Relaxed structures from a DFT study of interstitial Co inside the layer in free-standing monolayer 2H-MoSe2

They can include metastable forms and reference structures, such as a clean host or a free molecule. Learned potentials proposed many of the starting structures, and made any amorphous part.

A slab (CoMo36Se72, charge -1), relaxed in r2SCAN+rVV10:
109
Lattice="19.822 0 0 -9.911 17.1663 0 0 0 19" pbc="T T F"
Se 6.606 1.906 7.735
Se 9.914 1.906 7.736
Se -1.652 4.829 7.737
Se 4.948 4.762 7.746
Se 8.26 4.768 7.732
Se 11.572 4.763 7.747
Se -3.307 7.641 7.746
Se 0.003 7.641 7.745
Se 3.303 7.627 7.734
Se 6.609 7.628 7.731
Se 9.911 7.628 7.731
Se 13.216 7.627 7.735
Se -4.953 10.491 7.726
Se -1.652 10.494 7.724
Se 1.649 10.492 7.725
Se 4.956 10.492 7.734
Se 8.26 10.5 7.745
Se 11.563 10.491 7.735
Se -6.598 13.342 7.746
Se -3.3 13.349 7.725
Se -0.003 13.35 7.724
Se 3.295 13.342 7.745
Se -8.205 16.181 7.736
Se -4.943 16.209 7.746
Se -1.651 16.209 7.726
Se 1.64 16.209 7.746
Se 4.903 16.182 7.737
Se 3.288 1.902 7.783
Se 13.232 1.903 7.784
Se 1.64 4.755 7.783
Se 14.879 4.754 7.784
Se 6.613 13.368 7.783
Se 9.907 13.367 7.783
Se -0.019 1.895 7.931
Se 16.538 1.895 7.932
Se 8.26 16.235 7.931
Mo 4.971 2.855 9.407
Mo 8.26 2.86 9.389
Mo 11.549 2.855 9.408
Mo 3.307 5.737 9.406
Mo 6.609 5.722 9.39
Mo 9.91 5.722 9.39
Mo 13.213 5.737 9.408
Mo -3.296 5.768 9.432
Mo -0.008 5.769 9.431
Mo -4.96 8.598 9.392
Mo -1.651 8.607 9.396
Mo 1.658 8.598 9.391
Mo 4.956 8.583 9.388
Mo 8.26 8.581 9.389
Mo 11.563 8.582 9.389
Mo -6.596 11.431 9.392
Mo -3.299 11.446 9.384
Mo -0.004 11.446 9.383
Mo 3.293 11.431 9.391
Mo 6.596 11.434 9.406
Mo 9.924 11.434 9.406
Mo -8.215 14.288 9.432
Mo -4.934 14.293 9.396
Mo -1.652 14.3 9.384
Mo 1.632 14.293 9.396
Mo 4.911 14.288 9.432
Mo -6.57 17.136 9.432
Mo 3.268 17.136 9.432
Mo -3.287 17.163 9.393
Mo -0.016 17.162 9.393
Mo 1.69 2.881 9.469
Mo 14.83 2.881 9.47
Mo -1.651 3.095 9.543
Mo 8.261 14.261 9.469
Mo -9.708 17.049 9.542
Mo 6.405 17.048 9.543
Co 18.175 0.949 10.253
Se 8.259 4.769 11.045
Se 6.609 7.629 11.044
Se 9.91 7.628 11.044
Se -4.946 10.495 11.049
Se -1.651 10.507 11.048
Se 1.643 10.495 11.048
Se -3.289 13.342 11.049
Se -0.014 13.342 11.048
Se -1.651 16.201 11.05
Se 3.353 1.898 11.086
Se 6.624 1.903 11.054
Se 9.895 1.903 11.054
Se 13.167 1.898 11.087
Se 1.669 4.815 11.085
Se 4.966 4.774 11.053
Se 11.553 4.774 11.055
Se 14.851 4.814 11.086
Se 3.309 7.645 11.052
Se 13.21 7.645 11.054
Se -3.313 7.684 11.064
Se 0.01 7.684 11.064
Se 4.944 10.477 11.052
Se 8.259 10.479 11.053
Se 11.575 10.477 11.053
Se -6.564 13.315 11.065
Se 3.261 13.315 11.064
Se 6.575 13.313 11.085
Se 9.944 13.313 11.086
Se -4.903 16.193 11.065
Se 1.6 16.193 11.065
Se -1.651 4.939 11.173
Se -8.112 16.127 11.174
Se 4.808 16.126 11.174
Se 0.128 1.989 11.275
Se 16.393 1.982 11.273
Se 8.254 16.059 11.276

A slab (CoMo36Se72, charge -1, net moment 2 μB), relaxed in r2SCAN+rVV10:
109
Lattice="19.822 0 0 -9.911 17.1663 0 0 0 19" pbc="T T F"
Se 16.394 1.948 7.723
Se 0.113 2.025 7.755
Se -1.641 4.984 7.774
Se -8.104 16.129 7.807
Se 4.761 16.094 7.779
Se 8.205 16.059 7.752
Se 3.361 1.903 7.906
Se 6.627 1.908 7.94
Se 9.894 1.905 7.935
Se 13.163 1.896 7.889
Se 1.68 4.822 7.908
Se 4.972 4.778 7.94
Se 8.263 4.771 7.946
Se 11.557 4.774 7.931
Se 14.856 4.817 7.885
Se 3.313 7.648 7.938
Se 6.612 7.629 7.949
Se 9.913 7.629 7.945
Se 13.213 7.646 7.931
Se -3.312 7.698 7.915
Se 0.017 7.7 7.919
Se -4.945 10.5 7.937
Se -1.654 10.514 7.938
Se 1.639 10.495 7.94
Se 4.942 10.473 7.938
Se 8.261 10.479 7.936
Se 11.577 10.478 7.937
Se -6.562 13.317 7.93
Se -3.292 13.347 7.942
Se -0.024 13.342 7.94
Se 3.242 13.299 7.921
Se 6.567 13.303 7.907
Se 9.952 13.313 7.905
Se -4.905 16.199 7.935
Se -1.658 16.204 7.942
Se 1.583 16.188 7.923
Co 18.184 0.941 8.766
Mo -1.627 3.172 9.429
Mo 6.346 16.976 9.426
Mo 1.709 2.886 9.528
Mo 14.832 2.881 9.495
Mo -3.282 5.774 9.537
Mo -0.011 5.783 9.547
Mo 8.263 14.243 9.526
Mo -9.672 17.011 9.474
Mo 3.263 17.129 9.544
Mo 6.625 0.002 9.602
Mo 9.888 -0.001 9.597
Mo 4.975 2.861 9.588
Mo 8.264 2.864 9.603
Mo 11.554 2.855 9.576
Mo 3.312 5.743 9.586
Mo 6.615 5.724 9.603
Mo 9.916 5.722 9.598
Mo 13.223 5.733 9.573
Mo -4.958 8.602 9.591
Mo -1.65 8.614 9.587
Mo 1.659 8.603 9.598
Mo 4.957 8.582 9.604
Mo 8.264 8.583 9.601
Mo 11.568 8.58 9.599
Mo -6.591 11.43 9.598
Mo -3.3 11.448 9.605
Mo -0.008 11.447 9.606
Mo 3.285 11.424 9.599
Mo 6.594 11.425 9.583
Mo 9.925 11.432 9.582
Mo -8.202 14.3 9.564
Mo -4.934 14.293 9.598
Mo -1.656 14.302 9.608
Mo 1.621 14.286 9.592
Mo 4.881 14.285 9.551
Mo -6.577 17.145 9.565
Se -0.02 1.898 11.041
Se 16.583 1.865 10.971
Se 8.247 16.217 11.055
Se 3.295 1.909 11.217
Se 13.246 1.9 11.191
Se 14.895 4.749 11.189
Se 1.64 4.767 11.205
Se 4.953 4.769 11.248
Se 11.583 4.762 11.237
Se -1.647 4.851 11.246
Se -3.305 7.642 11.231
Se 0.004 7.65 11.24
Se 13.223 7.622 11.248
Se 8.261 10.501 11.244
Se -6.593 13.338 11.247
Se 3.281 13.333 11.244
Se 6.597 13.362 11.201
Se 9.917 13.362 11.209
Se -4.942 16.213 11.246
Se 1.635 16.209 11.236
Se 4.877 16.167 11.248
Se 6.612 1.912 11.259
Se 9.921 1.909 11.253
Se 8.268 4.771 11.261
Se 3.304 7.631 11.258
Se 6.613 7.631 11.26
Se 9.917 7.628 11.257
Se -4.95 10.489 11.263
Se -1.654 10.495 11.264
Se 1.644 10.491 11.266
Se 4.955 10.49 11.256
Se 11.565 10.489 11.252
Se -3.301 13.349 11.268
Se -0.009 13.349 11.267
Se -8.19 16.177 11.277
Se -1.653 16.211 11.266

A slab (CoMo36Se72, charge -1), relaxed in HSE06:
109
Lattice="19.6876 0 0 -9.8438 17.05 0 0 0 19" pbc="T T F"
Se 6.561 1.893 7.744
Se 9.846 1.893 7.744
Se 8.204 4.736 7.74
Se 3.281 7.575 7.744
Se 6.564 7.576 7.74
Se 9.843 7.576 7.74
Se 13.127 7.575 7.744
Se -4.919 10.42 7.733
Se -1.64 10.422 7.732
Se 1.638 10.42 7.733
Se 4.923 10.42 7.743
Se 11.484 10.42 7.744
Se -3.278 13.258 7.732
Se -0.003 13.259 7.732
Se -1.64 16.099 7.734
Se 3.263 1.888 7.797
Se 13.144 1.889 7.797
Se 1.628 4.721 7.797
Se 4.913 4.729 7.757
Se 11.494 4.73 7.757
Se 14.78 4.721 7.797
Se -1.64 4.797 7.753
Se -3.284 7.589 7.756
Se 0.004 7.589 7.756
Se 8.204 10.429 7.756
Se -6.553 13.251 7.756
Se 3.273 13.251 7.756
Se 6.568 13.278 7.797
Se 9.839 13.278 7.797
Se -8.149 16.071 7.753
Se -4.909 16.098 7.757
Se 1.629 16.099 7.756
Se 4.869 16.071 7.753
Se -0.028 1.877 7.972
Se 16.435 1.877 7.972
Se 8.204 16.134 7.972
Mo 4.938 2.834 9.411
Mo 8.204 2.841 9.39
Mo 11.469 2.834 9.411
Mo -3.274 5.734 9.44
Mo -0.007 5.734 9.44
Mo 3.284 5.699 9.41
Mo 6.565 5.683 9.392
Mo 9.842 5.683 9.392
Mo 13.123 5.699 9.411
Mo -4.928 8.542 9.393
Mo 1.647 8.542 9.393
Mo 4.923 8.524 9.39
Mo 8.204 8.522 9.391
Mo 11.485 8.524 9.39
Mo -1.64 8.55 9.398
Mo -6.55 11.351 9.393
Mo -3.276 11.368 9.384
Mo -0.004 11.368 9.384
Mo 3.269 11.352 9.393
Mo 6.55 11.355 9.41
Mo 9.858 11.355 9.41
Mo -8.155 14.188 9.44
Mo -4.899 14.194 9.399
Mo -1.64 14.202 9.384
Mo 1.619 14.194 9.399
Mo 4.874 14.188 9.44
Mo -6.521 17.017 9.44
Mo -3.262 17.045 9.394
Mo -0.018 17.045 9.394
Mo 3.241 17.018 9.44
Mo 1.684 2.865 9.479
Mo 14.723 2.865 9.479
Mo 8.203 14.157 9.479
Mo -1.64 3.1 9.56
Mo -9.619 16.919 9.56
Mo 6.339 16.919 9.559
Co 18.046 0.943 10.259
Se 6.582 1.889 11.049
Se 9.826 1.889 11.049
Se 4.933 4.742 11.049
Se 8.204 4.737 11.039
Se 11.474 4.742 11.049
Se 3.287 7.595 11.048
Se 6.564 7.576 11.039
Se 9.843 7.576 11.039
Se 13.12 7.595 11.048
Se -4.912 10.424 11.043
Se -1.64 10.437 11.042
Se 1.631 10.424 11.043
Se 4.909 10.404 11.048
Se 8.204 10.405 11.049
Se 11.498 10.404 11.048
Se -3.265 13.251 11.043
Se -0.016 13.251 11.043
Se -1.64 16.09 11.044
Se 3.335 1.884 11.086
Se 13.072 1.884 11.085
Se 1.66 4.786 11.085
Se 14.747 4.786 11.085
Se -3.292 7.639 11.061
Se 0.012 7.638 11.061
Se -6.515 13.219 11.061
Se 3.234 13.219 11.061
Se 6.528 13.218 11.085
Se 9.879 13.218 11.085
Se -4.862 16.081 11.061
Se 1.582 16.081 11.061
Se -1.64 4.929 11.184
Se -8.035 16.005 11.184
Se 4.756 16.005 11.183
Se 0.131 1.972 11.266
Se 16.276 1.973 11.266
Se 8.205 15.946 11.268

A slab (CoMo36Se72, charge -1, net moment 2 μB), relaxed in HSE06:
109
Lattice="19.6876 0 0 -9.8438 17.05 0 0 0 19" pbc="T T F"
Se 0.203 1.973 7.717
Se 16.202 1.971 7.714
Se 8.203 15.893 7.724
Se -1.641 4.961 7.77
Se -7.996 15.987 7.779
Se 4.713 15.986 7.776
Se 3.361 1.892 7.916
Se 13.045 1.893 7.914
Se 1.674 4.801 7.911
Se 14.732 4.8 7.91
Se -3.296 7.649 7.939
Se 0.015 7.65 7.939
Se -6.497 13.207 7.943
Se 3.214 13.207 7.941
Se 6.511 13.199 7.912
Se 9.895 13.199 7.912
Se -4.847 16.079 7.949
Se 1.565 16.079 7.948
Se 6.589 1.894 7.972
Se 9.817 1.894 7.971
Se 4.941 4.747 7.97
Se 8.203 4.74 7.987
Se 11.465 4.747 7.97
Se 3.291 7.598 7.965
Se 6.565 7.576 7.984
Se 9.841 7.576 7.984
Se 13.115 7.598 7.965
Se -4.909 10.423 7.967
Se -1.641 10.441 7.965
Se 1.627 10.423 7.967
Se 4.905 10.397 7.965
Se 8.203 10.401 7.966
Se 11.501 10.397 7.966
Se -3.259 13.249 7.969
Se -0.023 13.249 7.968
Se -1.641 16.092 7.973
Co 18.046 0.949 8.505
Mo -1.638 3.135 9.39
Mo -9.593 16.883 9.388
Mo 6.311 16.878 9.385
Mo 1.7 2.874 9.512
Mo 14.706 2.874 9.51
Mo -3.269 5.733 9.544
Mo -0.014 5.735 9.544
Mo 8.204 14.134 9.511
Mo 4.847 14.194 9.549
Mo 6.584 -0.001 9.624
Mo 9.822 -0.001 9.623
Mo 4.943 2.837 9.606
Mo 8.203 2.844 9.635
Mo 11.464 2.837 9.605
Mo 3.283 5.702 9.601
Mo 6.565 5.686 9.633
Mo 9.841 5.686 9.633
Mo 13.123 5.702 9.601
Mo -4.927 8.541 9.616
Mo 1.645 8.541 9.616
Mo 4.92 8.523 9.628
Mo 8.203 8.525 9.63
Mo 11.486 8.523 9.629
Mo -1.641 8.551 9.604
Mo -6.545 11.348 9.618
Mo 3.263 11.348 9.617
Mo -3.275 11.367 9.628
Mo -0.007 11.367 9.627
Mo 6.545 11.35 9.598
Mo 9.861 11.35 9.598
Mo -8.131 14.193 9.551
Mo -4.893 14.19 9.61
Mo -1.641 14.202 9.631
Mo 1.611 14.19 9.609
Mo -6.52 17.018 9.553
Mo 3.24 17.019 9.551
Se 16.46 1.852 10.95
Se -0.049 1.855 10.957
Se 8.203 16.139 10.976
Se 3.256 1.886 11.204
Se 13.152 1.886 11.203
Se 1.615 4.721 11.2
Se 14.792 4.719 11.2
Se -1.641 4.783 11.222
Se -3.28 7.578 11.241
Se -0.002 7.58 11.242
Se -6.551 13.252 11.249
Se 3.268 13.252 11.248
Se 6.554 13.286 11.196
Se 9.85 13.285 11.197
Se -8.153 16.075 11.225
Se -4.916 16.1 11.248
Se 1.636 16.1 11.246
Se 4.872 16.075 11.223
Se 6.559 1.894 11.278
Se 9.848 1.893 11.277
Se 4.907 4.732 11.261
Se 8.203 4.739 11.286
Se 11.499 4.731 11.261
Se 3.275 7.575 11.271
Se 6.562 7.581 11.282
Se 9.844 7.581 11.283
Se 13.132 7.574 11.272
Se -4.916 10.417 11.279
Se -1.641 10.416 11.278
Se 1.634 10.417 11.278
Se 4.92 10.424 11.269
Se 8.203 10.439 11.257
Se 11.486 10.423 11.27
Se -3.278 13.256 11.281
Se -0.004 13.256 11.281
Se -1.64 16.098 11.284

A slab (CoMo36Se72, charge -1), relaxed in HSE06:
109
Lattice="19.6876 0 0 -9.8438 17.05 0 0 0 19" pbc="T T F"
Se 0.132 1.968 7.735
Se 16.277 1.969 7.735
Se 8.205 15.952 7.735
Se -1.639 4.927 7.816
Se -8.035 16.006 7.816
Se 4.757 16.006 7.816
Se 3.336 1.884 7.913
Se 6.583 1.89 7.949
Se 9.827 1.89 7.949
Se 13.074 1.884 7.913
Se 4.935 4.742 7.949
Se 11.475 4.742 7.949
Se 1.66 4.786 7.913
Se 14.749 4.786 7.913
Se -3.291 7.638 7.937
Se 0.013 7.638 7.937
Se 3.289 7.595 7.949
Se 13.121 7.595 7.949
Se 4.911 10.405 7.949
Se 8.205 10.406 7.949
Se 11.499 10.405 7.949
Se -6.514 13.22 7.937
Se 3.235 13.22 7.937
Se 6.53 13.22 7.913
Se 9.88 13.22 7.913
Se -4.861 16.081 7.937
Se 1.583 16.081 7.937
Se 8.205 4.737 7.959
Se 6.565 7.576 7.958
Se 9.844 7.576 7.959
Se -4.91 10.425 7.954
Se -1.639 10.437 7.955
Se 1.632 10.425 7.954
Se -3.264 13.251 7.955
Se -0.015 13.251 7.955
Se -1.639 16.091 7.954
Co 18.048 0.947 8.748
Mo -1.639 3.101 9.443
Mo -9.617 16.919 9.443
Mo 6.339 16.919 9.443
Mo 1.685 2.866 9.52
Mo 14.725 2.866 9.52
Mo 8.205 14.159 9.52
Mo 4.939 2.835 9.587
Mo 8.205 2.842 9.607
Mo 11.471 2.835 9.587
Mo -3.273 5.734 9.559
Mo -0.005 5.734 9.559
Mo 3.285 5.699 9.587
Mo 6.566 5.684 9.606
Mo 9.843 5.684 9.606
Mo 13.125 5.699 9.587
Mo -4.927 8.542 9.604
Mo 1.649 8.542 9.604
Mo 4.924 8.524 9.607
Mo 8.205 8.522 9.606
Mo 11.486 8.524 9.607
Mo -1.639 8.551 9.599
Mo -6.549 11.352 9.604
Mo -3.275 11.369 9.613
Mo -0.003 11.369 9.613
Mo 3.271 11.352 9.604
Mo 6.551 11.356 9.587
Mo 9.859 11.356 9.587
Mo -8.153 14.188 9.559
Mo -4.898 14.195 9.599
Mo -1.639 14.203 9.613
Mo 1.62 14.195 9.599
Mo 4.875 14.188 9.559
Mo -6.52 17.018 9.559
Mo -3.261 17.046 9.604
Mo -0.017 17.046 9.604
Mo 3.242 17.018 9.559
Se -0.026 1.878 11.029
Se 16.436 1.878 11.029
Se 8.205 16.134 11.029
Se 3.265 1.889 11.201
Se 13.145 1.889 11.201
Se 1.629 4.722 11.201
Se 4.914 4.73 11.241
Se 11.496 4.73 11.241
Se 14.78 4.722 11.201
Se -1.639 4.801 11.247
Se -3.283 7.59 11.241
Se 0.005 7.59 11.241
Se 8.205 10.43 11.241
Se -6.551 13.251 11.242
Se 3.273 13.251 11.241
Se 6.569 13.279 11.201
Se 9.84 13.279 11.201
Se -8.145 16.069 11.247
Se -4.907 16.099 11.242
Se 1.629 16.099 11.241
Se 4.867 16.069 11.247
Se 6.562 1.894 11.254
Se 9.847 1.894 11.254
Se 8.205 4.736 11.258
Se 3.282 7.576 11.253
Se 6.565 7.577 11.258
Se 9.845 7.577 11.258
Se 13.128 7.576 11.254
Se -4.918 10.42 11.264
Se -1.639 10.422 11.265
Se 1.64 10.42 11.264
Se 4.924 10.42 11.253
Se 11.485 10.42 11.254
Se -3.276 13.259 11.265
Se -0.002 13.259 11.265
Se -1.639 16.099 11.264

A slab (CoMo36Se72, charge -2, net moment 1 μB), relaxed in r2SCAN+rVV10:
109
Lattice="19.822 0 0 -9.911 17.1663 0 0 0 19" pbc="T T F"
Se 0.124 1.987 7.729
Se 16.398 1.959 7.737
Se 8.237 16.074 7.731
Se -1.647 4.937 7.821
Se -8.115 16.133 7.822
Se 4.798 16.12 7.819
Se 3.349 1.898 7.916
Se 6.622 1.903 7.944
Se 9.897 1.902 7.944
Se 13.172 1.892 7.917
Se 1.668 4.813 7.916
Se 4.966 4.773 7.942
Se 11.559 4.77 7.94
Se 14.862 4.809 7.915
Se 3.308 7.644 7.943
Se 13.214 7.643 7.942
Se -3.31 7.684 7.931
Se 0.01 7.684 7.932
Se -4.945 10.497 7.943
Se -1.653 10.507 7.946
Se 1.641 10.493 7.947
Se 4.944 10.479 7.943
Se 8.26 10.483 7.94
Se 11.575 10.482 7.942
Se -6.564 13.319 7.93
Se -3.29 13.343 7.946
Se -0.018 13.341 7.948
Se 3.256 13.313 7.936
Se 6.573 13.319 7.916
Se 9.944 13.324 7.914
Se -4.905 16.194 7.932
Se -1.655 16.201 7.947
Se 1.595 16.189 7.936
Se 8.26 4.768 7.951
Se 6.609 7.629 7.951
Se 9.912 7.629 7.951
Co 18.181 0.951 8.753
Mo 1.689 2.882 9.532
Mo 14.833 2.879 9.534
Mo -1.652 3.107 9.466
Mo 8.258 14.265 9.532
Mo -9.702 17.044 9.469
Mo 6.381 17.034 9.462
Mo 4.97 2.858 9.591
Mo 8.259 2.859 9.606
Mo 11.549 2.857 9.589
Mo 3.31 5.736 9.59
Mo 6.609 5.722 9.604
Mo 9.915 5.719 9.603
Mo 13.214 5.733 9.587
Mo -3.279 5.773 9.566
Mo -0.009 5.768 9.566
Mo -4.956 8.604 9.601
Mo -1.652 8.61 9.599
Mo 1.657 8.599 9.603
Mo 4.955 8.583 9.606
Mo 8.259 8.586 9.603
Mo 11.567 8.585 9.603
Mo -6.591 11.434 9.601
Mo -3.301 11.446 9.61
Mo -0.006 11.444 9.611
Mo 3.289 11.427 9.604
Mo 6.597 11.432 9.588
Mo 9.921 11.437 9.586
Mo -8.205 14.299 9.565
Mo -4.934 14.292 9.599
Mo -1.655 14.3 9.611
Mo 1.623 14.288 9.601
Mo 4.901 14.292 9.568
Mo -6.574 17.134 9.566
Mo 3.267 17.122 9.568
Mo -3.289 17.161 9.603
Mo -0.023 17.16 9.605
Se -0.024 1.896 11.067
Se 16.539 1.89 11.069
Se 8.253 16.237 11.069
Se 3.289 1.903 11.214
Se 13.23 1.898 11.212
Se 1.642 4.757 11.214
Se 11.576 4.762 11.247
Se 14.886 4.76 11.211
Se -3.306 7.646 11.249
Se 0.003 7.644 11.249
Se 8.261 10.502 11.247
Se -6.595 13.342 11.249
Se 6.608 13.367 11.211
Se 9.912 13.371 11.211
Se -4.943 16.208 11.249
Se 6.606 1.906 11.26
Se 9.914 1.907 11.258
Se -1.649 4.836 11.268
Se 4.95 4.765 11.25
Se 8.262 4.769 11.26
Se 3.303 7.628 11.26
Se 6.61 7.63 11.26
Se 9.913 7.63 11.257
Se 13.219 7.627 11.254
Se -4.952 10.493 11.267
Se -1.654 10.495 11.269
Se 1.646 10.489 11.269
Se 4.957 10.492 11.259
Se 11.564 10.494 11.254
Se -3.302 13.348 11.269
Se -0.009 13.346 11.271
Se 3.288 13.337 11.25
Se -8.2 16.18 11.269
Se -1.656 16.208 11.269
Se 1.632 16.205 11.251
Se 4.892 16.174 11.27

A slab (CoMo36Se72, charge -2, net moment 3 μB), relaxed in r2SCAN+rVV10:
109
Lattice="19.822 0 0 -9.911 17.1663 0 0 0 19" pbc="T T F"
Se 0.15 1.994 7.729
Se 16.372 1.992 7.73
Se 8.26 16.041 7.729
Se -1.65 4.99 7.764
Se -8.064 16.101 7.762
Se 4.765 16.102 7.764
Se 3.366 1.895 7.901
Se 6.629 1.903 7.944
Se 9.893 1.903 7.943
Se 13.155 1.894 7.901
Se 1.673 4.829 7.901
Se 4.968 4.775 7.943
Se 11.554 4.775 7.942
Se 14.849 4.828 7.901
Se 3.312 7.649 7.944
Se 13.21 7.649 7.943
Se -3.313 7.704 7.924
Se 0.013 7.704 7.925
Se -4.941 10.498 7.945
Se -1.65 10.515 7.944
Se 1.642 10.498 7.945
Se 4.944 10.476 7.944
Se 8.261 10.479 7.943
Se 11.578 10.476 7.944
Se -6.546 13.304 7.924
Se -3.281 13.339 7.943
Se -0.019 13.339 7.944
Se 3.247 13.304 7.925
Se 6.567 13.305 7.901
Se 9.955 13.305 7.901
Se -4.883 16.185 7.924
Se -1.65 16.199 7.945
Se 1.583 16.185 7.924
Se 8.261 4.77 7.957
Se 6.61 7.629 7.958
Se 9.912 7.629 7.957
Co 18.174 0.953 8.613
Mo -1.652 3.178 9.412
Mo -9.633 17.007 9.41
Mo 6.334 17.009 9.412
Mo 1.705 2.892 9.513
Mo 14.816 2.891 9.513
Mo -3.275 5.785 9.545
Mo -0.025 5.785 9.545
Mo 8.26 14.246 9.513
Mo -8.189 14.297 9.545
Mo 4.89 14.297 9.545
Mo -6.564 17.111 9.544
Mo 3.264 17.112 9.545
Mo 4.974 2.856 9.586
Mo 8.261 2.859 9.609
Mo 11.547 2.856 9.585
Mo 3.309 5.74 9.586
Mo 6.608 5.721 9.61
Mo 9.914 5.721 9.609
Mo 13.212 5.74 9.585
Mo -4.959 8.606 9.602
Mo -1.65 8.62 9.595
Mo 1.658 8.606 9.603
Mo 4.956 8.584 9.61
Mo 8.261 8.585 9.61
Mo 11.566 8.584 9.609
Mo -6.588 11.428 9.602
Mo -3.296 11.448 9.611
Mo -0.004 11.448 9.611
Mo 3.288 11.429 9.603
Mo 6.596 11.432 9.586
Mo 9.926 11.432 9.586
Mo -4.921 14.287 9.594
Mo -1.65 14.298 9.611
Mo 1.622 14.287 9.595
Mo -3.279 17.159 9.602
Mo -0.021 17.159 9.602
Se -0.043 1.881 10.986
Se 16.561 1.884 10.99
Se 8.262 16.264 10.986
Se 3.286 1.89 11.197
Se 13.235 1.89 11.197
Se -1.65 4.843 11.245
Se 1.629 4.76 11.198
Se 4.943 4.76 11.248
Se 11.579 4.76 11.248
Se 14.893 4.761 11.197
Se -3.303 7.647 11.241
Se 0.002 7.646 11.241
Se 8.261 10.508 11.248
Se -6.591 13.342 11.241
Se 3.291 13.343 11.241
Se 6.604 13.377 11.198
Se 9.918 13.378 11.198
Se -8.192 16.175 11.244
Se -4.938 16.205 11.241
Se 1.638 16.205 11.241
Se 4.893 16.176 11.245
Se 6.605 1.904 11.259
Se 9.917 1.904 11.259
Se 8.261 4.768 11.266
Se 3.301 7.627 11.26
Se 6.609 7.63 11.266
Se 9.914 7.63 11.266
Se 13.221 7.627 11.259
Se -4.948 10.494 11.27
Se -1.65 10.497 11.271
Se 1.648 10.494 11.27
Se 4.957 10.496 11.26
Se 11.565 10.496 11.259
Se -3.296 13.348 11.271
Se -0.004 13.348 11.271
Se -1.65 16.207 11.27

A slab (CoMo36Se72, net moment 1 μB), relaxed in r2SCAN+rVV10:
109
Lattice="19.822 0 0 -9.911 17.1663 0 0 0 19" pbc="T T F"
Se 6.597 1.907 7.339
Se 9.908 1.908 7.327
Se 13.219 1.909 7.337
Se -1.651 4.761 7.348
Se 4.951 4.759 7.339
Se 8.255 4.766 7.327
Se 11.561 4.767 7.326
Se 14.866 4.765 7.335
Se -3.303 7.629 7.325
Se 0.001 7.623 7.332
Se 3.304 7.627 7.327
Se 6.607 7.626 7.327
Se 9.91 7.628 7.326
Se 13.213 7.628 7.325
Se -4.955 10.491 7.326
Se -1.65 10.491 7.324
Se 1.655 10.491 7.325
Se 4.959 10.492 7.327
Se 8.264 10.493 7.338
Se 11.56 10.492 7.335
Se -6.613 13.355 7.349
Se -3.308 13.354 7.332
Se 0.003 13.353 7.325
Se 3.315 13.357 7.334
Se 6.621 13.36 7.35
Se -1.653 16.212 7.327
Se 1.655 16.214 7.327
Se 4.97 16.219 7.35
Se -0.006 1.886 7.411
Se 3.293 1.9 7.367
Se 16.519 1.907 7.36
Se 1.649 4.757 7.351
Se 9.912 13.353 7.361
Se -8.278 16.217 7.41
Se -4.966 16.214 7.352
Se 8.292 16.231 7.427
Mo 3.316 0.005 9.033
Mo 9.912 -0.001 8.983
Mo 13.208 0 8.992
Mo 16.499 0.027 9.029
Mo 1.664 2.867 9.032
Mo 4.954 2.859 9.01
Mo 8.258 2.861 8.987
Mo 11.559 2.862 8.986
Mo 14.861 2.867 9.006
Mo 18.143 2.872 9.029
Mo -3.31 5.731 8.991
Mo -0.001 5.726 9.002
Mo 3.307 5.729 8.993
Mo 6.607 5.721 8.987
Mo 9.909 5.721 8.983
Mo 13.211 5.723 8.985
Mo -4.955 8.583 8.981
Mo -1.651 8.585 8.983
Mo 1.653 8.585 8.984
Mo 4.956 8.583 8.983
Mo 8.259 8.579 8.986
Mo 11.562 8.579 8.985
Mo -6.602 11.434 8.992
Mo -3.301 11.442 8.983
Mo 0.003 11.445 8.981
Mo 3.306 11.444 8.985
Mo 6.605 11.438 8.993
Mo 9.915 11.437 9.006
Mo -4.951 14.301 9.003
Mo -1.648 14.304 8.984
Mo 1.653 14.306 8.984
Mo 4.96 14.307 9.003
Mo 8.272 14.275 9.029
Mo 11.561 14.277 9.03
Mo -3.295 17.164 8.993
Mo 0.03 0.014 9.084
Se 9.91 1.906 10.642
Se 8.26 4.768 10.643
Se 11.559 4.77 10.641
Se -3.305 7.64 10.643
Se 0 7.641 10.647
Se 3.306 7.639 10.645
Se 6.606 7.628 10.642
Se 9.911 7.625 10.642
Se 13.215 7.629 10.64
Se -4.947 10.483 10.643
Se -1.648 10.492 10.64
Se 1.652 10.492 10.64
Se 4.95 10.484 10.645
Se -3.292 13.344 10.647
Se 0.003 13.349 10.64
Se 3.299 13.348 10.646
Se -1.641 16.208 10.645
Se 1.645 16.21 10.644
Se 3.315 1.913 10.689
Se 6.617 1.906 10.653
Se 13.2 1.91 10.65
Se 16.495 1.923 10.687
Se -1.668 4.801 10.663
Se 1.664 4.798 10.663
Se 4.96 4.776 10.652
Se 14.857 4.782 10.651
Se 8.255 10.477 10.65
Se 11.57 10.476 10.651
Se -6.585 13.32 10.663
Se 6.594 13.325 10.663
Se 9.914 13.324 10.687
Se -4.921 16.207 10.663
Se 4.927 16.213 10.663
Se -0.016 2.046 10.776
Se -8.141 16.129 10.781
Se 8.161 16.157 10.758
Co 0.049 0.02 11.676
